Relaxed point defects in Ta3Si (P42/n)

Each is one defect in a periodic cell, named by the atoms that it adds and removes. Nearby atoms may have rearranged, and its site needn't be the most stable one. Unless it was free, the lattice is the bulk crystal's, which may come from another functional.

Sn in place of one Si atom (Si15SnTa48), relaxed in r2SCAN:
64
Lattice="0 0 10.3873 0 -10.1682 -5.1936 10.1682 0 5.1936" pbc="T T T"
Ta 2.889 -9.154 -2.731
Sn 0.511 -7.894 -2.457
Ta 5.457 -9.525 -1.213
Si 2.239 -5.538 -0.168
Si 2.852 -9.705 -0.15
Ta 4.041 -7.432 0.136
Ta 1.073 -7.79 0.23
Ta 3.41 -3.562 1.146
Ta 1.666 -1.516 1.144
Ta 0.378 -4.44 1.236
Ta 9.491 -9.865 1.338
Ta 8.56 -6.712 1.427
Ta 5.721 -5.45 1.373
Ta 6.603 -8.504 1.466
Si 5.537 -2.859 2.437
Ta 2.728 -9.099 2.481
Ta 2.359 -6.143 2.476
Ta 7.799 -4.022 2.729
Si 0.432 -7.933 2.752
Si 4.633 -7.312 2.765
Ta 1.525 -3.406 3.736
Ta 3.578 -1.674 3.746
Ta 4.454 -4.715 3.824
Ta 0.661 -0.418 3.833
Ta 5.456 -9.531 3.971
Ta 9.788 -5.627 3.999
Ta 8.442 -8.683 4.094
Ta 6.761 -6.603 4.063
Si 2.863 -9.721 5.03
Si 2.231 -5.531 5.025
Ta 6.136 -2.729 5.063
Ta 9.105 -2.35 5.063
Ta 1.082 -7.829 5.214
Ta 4.025 -7.436 5.323
Si 7.918 -4.612 5.366
Si 7.297 -0.467 5.354
Ta 3.418 -3.554 6.325
Ta 1.669 -1.52 6.333
Ta 0.369 -4.456 6.429
Ta 4.715 -0.639 6.429
Ta 9.526 -9.802 6.563
Ta 8.637 -6.744 6.646
Ta 5.733 -5.446 6.567
Ta 6.602 -8.514 6.653
Ta 2.49 -6.046 7.628
Si 5.543 -2.851 7.626
Si 9.704 -2.241 7.631
Ta 7.811 -4.023 7.924
Ta 7.43 -1.065 7.923
Si 4.669 -7.302 7.962
Ta 1.536 -3.402 8.936
Ta 3.564 -1.669 8.918
Ta 4.47 -4.699 9.027
Ta 0.643 -0.376 9.007
Ta 8.494 -8.661 9.246
Ta 9.789 -5.714 9.163
Ta 6.772 -6.6 9.262
Ta 6.134 -2.735 10.261
Ta 9.114 -2.344 10.264
Si 7.928 -4.598 10.541
Si 7.304 -0.477 10.561
Ta 4.727 -0.663 11.599
Si 9.712 -2.243 12.827
Ta 7.43 -1.069 13.116
